Relaxed structures from a DFT study of B on Ge's site next to a vacancy of Ge in Ge (Fd-3m); at the measured lattice

They can include metastable forms, forms that only their symmetry keeps from distorting, and reference structures, such as a clean host or a free molecule. Many lattices were held, and may come from another functional. Learned potentials proposed many of the starting structures, and made any amorphous part.

A supercell with the defect (1 B and 214 Ge atoms, net moment 1 μB), relaxed in HSE06:
215
Lattice="-16.9712 0.0001 0 -0.0001 16.9732 0 0 0 -16.9735" pbc="T T T"
Ge -4.957 0.704 -16.26
Ge -7.781 3.535 -16.264
Ge -2.118 3.528 -16.264
Ge -16.259 6.364 -16.26
Ge -10.609 6.359 -16.261
Ge -4.944 6.359 -16.268
Ge -13.429 9.201 -16.258
Ge -7.761 9.166 -16.283
Ge -2.113 9.196 -16.263
Ge -16.251 12.031 -16.255
Ge -4.945 12.019 -16.27
Ge -7.785 14.848 -16.259
Ge -2.12 14.852 -16.258
Ge -16.214 0.69 -16.222
Ge -10.597 0.68 -16.225
Ge -13.427 3.492 -16.223
Ge -10.583 12.041 -16.221
Ge -13.291 14.847 -16.119
Ge -6.378 2.116 -14.852
Ge -3.531 4.944 -14.85
Ge -6.359 7.769 -14.85
Ge -9.165 10.572 -14.879
Ge -3.528 10.611 -14.852
Ge -6.367 13.429 -14.859
Ge -12.023 2.063 -14.779
Ge -0.7 2.112 -14.847
Ge -14.843 4.945 -14.847
Ge -9.196 4.945 -14.849
Ge -12.017 7.779 -14.845
Ge -0.696 7.787 -14.85
Ge -14.818 10.637 -14.842
Ge -0.703 13.442 -14.848
Ge -9.256 16.152 -14.79
Ge -14.775 16.265 -14.773
Ge -3.541 16.263 -14.848
Ge -11.729 13.523 -14.61
Ge -7.827 12.044 -13.46
Ge -7.82 0.68 -13.448
Ge -2.123 0.701 -13.433
Ge -16.26 3.527 -13.438
Ge -10.613 3.534 -13.431
Ge -4.957 3.531 -13.435
Ge -13.439 6.366 -13.43
Ge -7.784 6.359 -13.436
Ge -2.116 6.368 -13.44
Ge -16.248 9.211 -13.432
Ge -10.606 9.203 -13.438
Ge -4.959 9.203 -13.445
Ge -2.118 12.028 -13.433
Ge -13.367 12.077 -13.435
Ge -4.96 14.849 -13.438
Ge -16.257 14.852 -13.432
Ge -13.316 0.593 -13.257
Ge -9.439 13.527 -12.316
Ge -14.838 2.114 -12.009
Ge -9.265 2.062 -12.02
Ge -3.542 2.116 -12.025
Ge -6.385 4.932 -12.021
Ge -0.706 4.945 -12.017
Ge -12.027 4.951 -12.017
Ge -14.855 7.78 -12.017
Ge -9.199 7.779 -12.027
Ge -3.539 7.787 -12.022
Ge -12.03 10.604 -12.013
Ge -6.385 10.626 -12.029
Ge -0.684 10.634 -12.019
Ge -3.538 13.443 -12.028
Ge -14.782 13.505 -12.023
Ge -6.387 16.262 -12.033
Ge -0.701 16.269 -12.02
B -12.345 16.588 -11.7
Ge -7.926 14.848 -10.753
Ge -10.787 0.593 -10.727
Ge -10.609 12.078 -10.677
Ge -13.321 15.033 -10.723
Ge -16.266 0.711 -10.601
Ge -4.96 0.703 -10.609
Ge -13.445 3.542 -10.599
Ge -7.821 3.492 -10.617
Ge -2.13 3.534 -10.607
Ge -16.273 6.366 -10.606
Ge -10.614 6.366 -10.605
Ge -4.96 6.362 -10.611
Ge -13.442 9.187 -10.602
Ge -7.787 9.201 -10.615
Ge -2.12 9.206 -10.611
Ge -4.966 12.033 -10.62
Ge -16.218 12.066 -10.616
Ge -2.124 14.854 -10.612
Ge -6.449 13.446 -9.276
Ge -12.022 13.505 -9.261
Ge -9.272 16.265 -9.269
Ge -12.035 2.114 -9.205
Ge -6.373 2.116 -9.199
Ge -0.715 2.124 -9.19
Ge -9.197 4.945 -9.201
Ge -14.857 4.958 -9.186
Ge -3.544 4.952 -9.194
Ge -12.027 7.78 -9.188
Ge -6.37 7.783 -9.198
Ge -0.711 7.787 -9.192
Ge -14.847 10.618 -9.197
Ge -9.203 10.637 -9.226
Ge -3.541 10.615 -9.197
Ge -0.701 13.442 -9.201
Ge -14.842 16.275 -9.202
Ge -3.543 16.263 -9.199
Ge -13.443 0.711 -7.778
Ge -7.823 0.69 -7.83
Ge -2.13 0.706 -7.777
Ge -16.27 3.537 -7.774
Ge -10.606 3.527 -7.784
Ge -4.959 3.534 -7.781
Ge -13.438 6.366 -7.771
Ge -7.785 6.364 -7.785
Ge -2.128 6.369 -7.78
Ge -16.264 9.203 -7.779
Ge -10.613 9.211 -7.795
Ge -4.954 9.197 -7.786
Ge -7.79 12.03 -7.793
Ge -2.122 12.028 -7.786
Ge -13.428 12.066 -7.825
Ge -16.259 14.851 -7.785
Ge -10.612 14.852 -7.786
Ge -5.001 14.852 -7.828
Ge -14.853 2.124 -6.357
Ge -9.198 2.113 -6.372
Ge -3.543 2.122 -6.365
Ge -12.027 4.945 -6.366
Ge -6.371 4.95 -6.369
Ge -0.712 4.955 -6.36
Ge -14.852 7.787 -6.362
Ge -9.195 7.787 -6.376
Ge -3.539 7.785 -6.367
Ge -12.025 10.634 -6.388
Ge -6.365 10.612 -6.374
Ge -0.707 10.616 -6.366
Ge -14.843 13.442 -6.371
Ge -9.196 13.442 -6.369
Ge -3.553 13.439 -6.389
Ge -12.024 16.269 -6.371
Ge -6.391 16.265 -6.391
Ge -0.701 16.27 -6.371
Ge -4.96 0.701 -4.958
Ge -7.78 3.528 -4.954
Ge -10.604 6.368 -4.956
Ge -4.953 6.363 -4.957
Ge -13.434 9.206 -4.952
Ge -7.781 9.195 -4.959
Ge -2.119 9.2 -4.953
Ge -10.611 12.028 -4.955
Ge -4.951 12.026 -4.958
Ge -7.787 14.852 -4.952
Ge -2.116 14.853 -4.956
Ge -16.266 0.706 -4.942
Ge -10.612 0.701 -4.949
Ge -13.436 3.535 -4.941
Ge -2.127 3.535 -4.945
Ge -16.263 6.369 -4.944
Ge -16.258 12.028 -4.95
Ge -13.432 14.854 -4.948
Ge -12.019 2.117 -3.529
Ge -6.369 2.115 -3.537
Ge -0.708 2.122 -3.528
Ge -9.194 4.945 -3.541
Ge -14.85 4.952 -3.528
Ge -3.538 4.954 -3.534
Ge -12.022 7.787 -3.533
Ge -6.363 7.78 -3.544
Ge -0.705 7.786 -3.533
Ge -14.847 10.615 -3.531
Ge -9.192 10.611 -3.544
Ge -3.531 10.612 -3.541
Ge -12.016 13.443 -3.534
Ge -6.363 13.44 -3.544
Ge -0.684 13.439 -3.519
Ge -14.845 16.264 -3.529
Ge -9.197 16.264 -3.531
Ge -3.531 16.265 -3.541
Ge -13.435 0.703 -2.112
Ge -7.784 0.704 -2.114
Ge -2.114 0.701 -2.112
Ge -16.262 3.534 -2.112
Ge -10.609 3.531 -2.114
Ge -4.949 3.527 -2.122
Ge -13.433 6.362 -2.111
Ge -7.777 6.359 -2.128
Ge -2.115 6.364 -2.118
Ge -16.257 9.197 -2.118
Ge -10.6 9.203 -2.113
Ge -4.945 9.193 -2.127
Ge -13.424 12.033 -2.106
Ge -7.776 12.02 -2.128
Ge -2.114 12.027 -2.12
Ge -10.606 14.849 -2.111
Ge -4.948 14.847 -2.124
Ge -16.216 14.852 -2.071
Ge -14.845 2.117 -0.698
Ge -9.193 2.116 -0.694
Ge -3.535 2.115 -0.703
Ge -12.023 4.931 -0.686
Ge -6.36 4.946 -0.711
Ge -0.703 4.95 -0.7
Ge -14.847 7.783 -0.702
Ge -9.194 7.769 -0.712
Ge -3.528 7.781 -0.708
Ge -12.016 10.625 -0.687
Ge -6.359 10.606 -0.713
Ge -0.698 10.611 -0.706
Ge -9.186 13.43 -0.705
Ge -3.528 13.44 -0.708
Ge -12.011 16.263 -0.685
Ge -6.366 16.265 -0.706
Ge -0.682 16.265 -0.68
Ge -14.769 13.445 -0.624
